Relaxed structures from a DFT study of these cases:
- tris(acetylacetonato)iridium adsorbed on a full inhibitor layer of (dimethylamino)trimethylsilane (bound by SiMe3(NMe2) + H* → SiC3H9* + C2H7N; 2.8 per nm²) on amorphous SiO2 with 4.1 OH per nm²
- the reaction O-H* + Ir(acac)3 → O-Ir(acac)2* + Hacac (Ir(acac)3 = tris(acetylacetonato)iridium) at a full inhibitor layer of (dimethylamino)trimethylsilane (bound by SiMe3(NMe2) + H* → SiC3H9* + C2H7N; 2.8 per nm²) on amorphous SiO2 with 4.1 OH per nm²
- the reaction O-[C3H9Si]* + Ir(acac)3 → O-Ir(acac)2* + [C3H9Si]acac (Ir(acac)3 = tris(acetylacetonato)iridium) at a full inhibitor layer of (dimethylamino)trimethylsilane (bound by SiMe3(NMe2) + H* → SiC3H9* + C2H7N; 2.8 per nm²) on amorphous SiO2 with 4.1 OH per nm²
- tris(acetylacetonato)iridium adsorbed on a full inhibitor layer of (dimethylamino)trimethylsilane (bound by SiMe3(NMe2) + H* → SiC3H9* + C2H7N; 2.8 per nm²), less one molecule per cell, on amorphous SiO2 with 4.1 OH per nm²
- the reaction O-H* + Ir(acac)3 → O-Ir(acac)2* + Hacac (Ir(acac)3 = tris(acetylacetonato)iridium) at a full inhibitor layer of (dimethylamino)trimethylsilane (bound by SiMe3(NMe2) + H* → SiC3H9* + C2H7N; 2.8 per nm²), less one molecule per cell, on amorphous SiO2 with 4.1 OH per nm²
- the reaction O-[C3H9Si]* + Ir(acac)3 → O-Ir(acac)2* + [C3H9Si]acac (Ir(acac)3 = tris(acetylacetonato)iridium) at a full inhibitor layer of (dimethylamino)trimethylsilane (bound by SiMe3(NMe2) + H* → SiC3H9* + C2H7N; 2.8 per nm²), less one molecule per cell, on amorphous SiO2 with 4.1 OH per nm²

They can include metastable forms and reference structures, such as a clean host or a free molecule. Learned potentials proposed many of the starting structures, and made any amorphous part.

A slab (C24H57IrO66Si32), relaxed in r2SCAN+rVV10 with the first 34 atoms held:
180
Lattice="12.0481 0 0 -0.1842 12.0409 0 0 0 32.5" pbc="T T F"
H 6.495 8.504 6
H 1.397 2.37 6.221
H 5.891 4.253 6.189
H 11.44 11.547 6.236
O 0.269 11.591 6.618
O 0.771 2.226 6.933
O 8.161 3.645 7.092
H 10.633 4.226 7.212
Si 6.606 3.958 7.436
Si 6.571 8.685 7.449
Si 0.771 0.764 7.654
O 7.192 10.182 7.744
H 2.94 4.14 7.884
Si 9.444 3.98 8.027
O 5.941 2.668 8.148
O 7.549 7.546 8.092
O 5.076 8.57 8.086
O 2.237 0.405 8.21
O 6.488 5.182 8.481
O 9.145 0.083 8.704
O 11.695 0.874 8.784
O 9.067 5.368 8.81
O 3.884 10.753 8.875
O 9.703 2.679 8.951
Si 7.654 6.183 8.968
Si 7.948 10.878 9.001
Si 3.326 0.06 9.347
Si 10.2 1.178 9.301
Si 4.285 9.267 9.312
O 8.806 9.659 9.647
O 2.968 8.441 9.835
O 6.863 11.426 10.101
O 5.329 9.28 10.562
O 2.308 11.819 10.685
Si 3.032 4.29 9.326
O 3.088 5.889 9.418
O 4.478 1.155 9.66
Si 5.373 2.503 9.663
O 4.384 3.723 10.004
O 1.804 3.62 10.156
O 7.333 6.436 10.53
Si 2.882 7.004 10.534
O 6.575 2.618 10.753
O 10.347 1.089 10.909
O 1.419 6.726 11.182
Si 9.17 9.486 11.232
O 11.761 3.23 11.611
O 4.143 7.025 11.565
O 10.627 10.07 11.557
Si 1.331 3.308 11.676
O 9.026 7.962 11.729
Si 7.08 11.493 11.718
O 9.071 3.165 11.835
Si 4.996 8.381 11.913
Si 10.476 2.317 11.96
Si 7.602 2.438 11.994
Si 7.694 7.065 11.971
Si 1.984 0.278 12.123
O 7.947 0.866 12.065
O 8.112 10.332 12.102
O 1.997 1.916 12.215
O 0.285 11.851 12.38
O 6.428 7.943 12.508
O 1.743 4.578 12.639
Si 1.19 6.124 12.668
O 5.821 11.359 12.723
O 4.054 9.212 12.92
Si 11.338 10.682 12.873
O 7.996 5.953 13.086
O 2.749 11.539 13.166
O 11.735 6.118 13.265
O 7.049 2.89 13.436
O 10.679 1.838 13.486
O 0.146 9.434 13.46
O 1.927 7.256 13.589
H 9.272 3.797 13.767
H 4.115 5.29 13.799
Si 3.372 10.264 13.937
O 10.292 11.338 13.945
H 5.664 4.549 14.207
Si 1.128 8.486 14.332
H 5.428 6.287 14.436
Si 5.858 11.467 14.374
C 4.955 5.315 14.505
Si 10.104 0.775 14.586
O 9.356 4.276 14.602
Si 8.604 5.732 14.572
O 6.006 0.96 14.819
H 1.433 1.502 14.826
Si 11.364 6.43 14.842
O 8.572 1.196 14.855
Si 7.182 2.078 14.88
O 9.805 6.802 14.858
O 2.286 9.477 14.867
O 4.473 10.842 14.94
H 1.134 11.783 14.868
O 7.082 10.643 14.992
H 2.632 3.463 15.059
H 5.756 8.127 15.076
O 0.171 7.713 15.391
C 1.508 0.627 15.472
H 11.196 4.404 15.597
H 4.012 2.562 15.695
O 7.492 5.965 15.686
H 9.336 8.832 15.728
H 2.536 0.561 15.829
O 11.76 5.168 15.79
H 3.122 7.156 15.792
C 3.293 3.352 15.925
O 10.833 0.908 16.019
O 6.918 3.093 16.046
Si 4.146 4.978 16.119
C 5.811 8.397 16.131
H 4.845 8.815 16.423
Si 7.104 9.708 16.379
H 7.622 5.636 16.591
H 1.957 6.066 16.553
C 3 6.388 16.554
C 8.878 9.248 16.623
H 6.004 7.495 16.701
Si 0.222 0.626 16.786
H 2.684 3.034 16.767
H 9.419 10.162 16.886
H 11.766 10.216 16.883
H 8.992 8.531 17.439
H 3.213 6.863 17.512
H 0.268 2.958 17.646
O 5.189 4.878 17.576
C 0.04 10.984 17.592
H 5.558 11.134 17.615
H 9.883 6.211 17.729
H 3.435 11.931 17.7
C 6.56 10.757 17.813
O 5.142 1.78 17.94
H 1.062 10.731 17.892
C 0.534 1.973 18.04
Ir 6.561 3.214 18.02
O 7.979 4.611 18.049
H 7.205 11.616 17.986
H 1.599 1.99 18.279
O 7.759 1.745 18.49
H 2.526 4.73 18.485
H 11.453 10.901 18.475
C 9.122 4.412 18.582
C 10.001 5.622 18.639
O 7.035 7.079 18.627
H 9.766 0.049 18.702
H 6.523 10.156 18.727
C 3.743 0.076 18.765
C 4.589 5.222 18.776
H 11.048 5.359 18.77
C 4.722 1.194 18.991
H -0.008 1.816 18.97
C 8.91 1.964 19.017
H 3.534 3.38 18.976
C 9.558 3.192 19.11
C 3.364 4.444 19.127
H 2.776 0.328 19.207
H 3.909 11.205 19.25
C 9.537 0.71 19.541
H 9.673 6.256 19.468
C 6.226 7.051 19.536
H 10.533 3.194 19.574
C 5.053 6.177 19.606
O 6.423 3.445 20.018
H 10.447 0.905 20.103
H 8.818 0.185 20.172
H 3.08 4.619 20.163
C 5.042 1.525 20.318
H 4.469 6.288 20.513
H 7.281 8.568 20.625
C 6.383 7.965 20.737
C 5.817 2.597 20.758
H 5.511 8.62 20.83
H 4.598 0.899 21.082
H 6.439 7.38 21.659
C 5.981 2.855 22.228
H 7.042 2.836 22.483
H 5.615 3.857 22.462
H 5.448 2.126 22.836

A slab (C16H41IrO64Si31), relaxed in r2SCAN+rVV10 with the first 34 atoms held:
153
Lattice="12.0481 0 0 -0.1842 12.0409 0 0 0 32.5" pbc="T T F"
H 6.495 8.504 6
H 1.397 2.37 6.221
H 5.891 4.253 6.189
H 11.44 11.547 6.236
O 0.269 11.591 6.618
O 0.771 2.226 6.933
O 8.161 3.645 7.092
H 10.633 4.226 7.212
Si 6.606 3.958 7.436
Si 6.571 8.685 7.449
Si 0.771 0.764 7.654
O 7.192 10.182 7.744
H 2.94 4.14 7.884
Si 9.444 3.98 8.027
O 5.941 2.668 8.148
O 7.549 7.546 8.092
O 5.076 8.57 8.086
O 2.237 0.405 8.21
O 6.488 5.182 8.481
O 9.145 0.083 8.704
O 11.695 0.874 8.784
O 9.067 5.368 8.81
O 3.884 10.753 8.875
O 9.703 2.679 8.951
Si 7.654 6.183 8.968
Si 7.948 10.878 9.001
Si 3.326 0.06 9.347
Si 10.2 1.178 9.301
Si 4.285 9.267 9.312
O 8.806 9.659 9.647
O 2.968 8.441 9.835
O 6.863 11.426 10.101
O 5.329 9.28 10.562
O 2.308 11.819 10.685
Si 3.019 4.301 9.33
O 3.034 5.896 9.462
O 4.473 1.162 9.664
Si 5.365 2.514 9.662
O 4.383 3.741 9.991
O 1.806 3.608 10.158
O 7.297 6.473 10.509
Si 2.864 7.022 10.577
O 6.553 2.639 10.774
O 10.334 1.08 10.904
Si 9.214 9.475 11.208
O 1.42 6.778 11.278
O 10.705 9.999 11.46
O 11.745 3.252 11.56
O 4.141 7.04 11.587
Si 1.316 3.317 11.675
O 9.022 7.962 11.718
Si 7.111 11.469 11.719
O 9.061 3.163 11.831
Si 10.477 2.33 11.924
Si 7.672 7.092 11.946
Si 4.982 8.404 11.926
Si 7.592 2.44 11.998
Si 2.004 0.29 12.135
O 7.919 0.868 12.06
O 8.203 10.363 12.087
O 1.976 1.925 12.219
O 0.315 11.828 12.353
O 6.422 7.974 12.519
O 1.705 4.575 12.654
Si 1.185 6.125 12.75
Si 11.403 10.614 12.781
O 5.904 11.251 12.779
O 3.993 9.257 12.878
O 7.998 5.927 12.992
O 11.721 6.13 13.343
O 2.743 11.617 13.262
O 10.728 1.826 13.429
O 0.223 9.379 13.362
O 7.082 2.85 13.479
H 9.297 3.817 13.738
O 1.941 7.205 13.717
O 10.3 11.258 13.793
Si 3.365 10.284 13.96
Si 1.138 8.487 14.359
Si 5.936 11.351 14.429
Si 10.217 0.684 14.464
Si 8.547 5.733 14.497
O 9.359 4.309 14.566
O 8.689 1.087 14.808
Si 7.303 1.952 14.844
O 6.114 0.862 14.851
Si 11.287 6.507 14.892
O 9.704 6.832 14.86
O 2.272 9.509 14.891
O 4.531 10.748 14.96
O 7.155 10.545 15.078
O 0.096 7.806 15.402
H 0.973 2.98 15.478
O 7.306 5.892 15.497
H 9.61 8.985 15.517
O 11.079 0.704 15.81
H 11.136 4.524 15.767
O 11.656 5.32 15.936
H 1.956 1.656 16.093
O 7.258 2.909 16.126
C 1.207 2.401 16.375
H 7.419 5.548 16.399
C 9.45 9.547 16.432
H 10.125 10.405 16.428
H 6.57 7.881 16.579
Si 7.689 10.098 16.592
H 9.889 3.264 16.872
Si 11.729 1.578 17.045
H 1.667 3.086 17.09
H 3.298 11.829 17.13
C 6.523 8.778 17.199
H 5.496 9.152 17.162
H 9.745 8.904 17.267
H 8.466 0.321 17.405
O 5.397 1.505 17.694
C 10.461 2.793 17.676
C 7.675 11.533 17.78
Ir 6.493 3.157 17.867
O 7.648 4.791 17.957
H 0.493 11.568 18.007
H 6.68 11.921 17.993
H 10.025 6.047 18.204
H 6.733 8.497 18.235
C 3.524 12.026 18.181
C 4.298 1.352 18.32
H 9.73 2.276 18.305
H 10.924 3.58 18.276
H 8.626 7.1 18.313
C 0.04 0.33 18.382
H 4.269 11.284 18.478
H 8.12 11.201 18.725
H 10.965 11.92 18.714
C 9.174 6.318 18.838
H 2.626 11.903 18.779
O 5.148 4.192 18.912
C 8.299 5.119 19.007
C 3.642 2.336 19.074
H 2.704 5.299 19.229
H 0.522 0.776 19.256
C 4.042 3.654 19.282
H 2.686 2.056 19.495
O 6.828 2.56 19.724
H 9.547 6.695 19.788
C 3.121 4.615 19.973
C 8.268 4.418 20.218
C 7.592 3.232 20.507
H 2.303 4.099 20.47
H 3.678 5.216 20.692
H 8.876 4.822 21.015
H 8.263 1.626 21.726
C 7.756 2.585 21.851
H 6.776 2.377 22.281
H 8.332 3.208 22.531
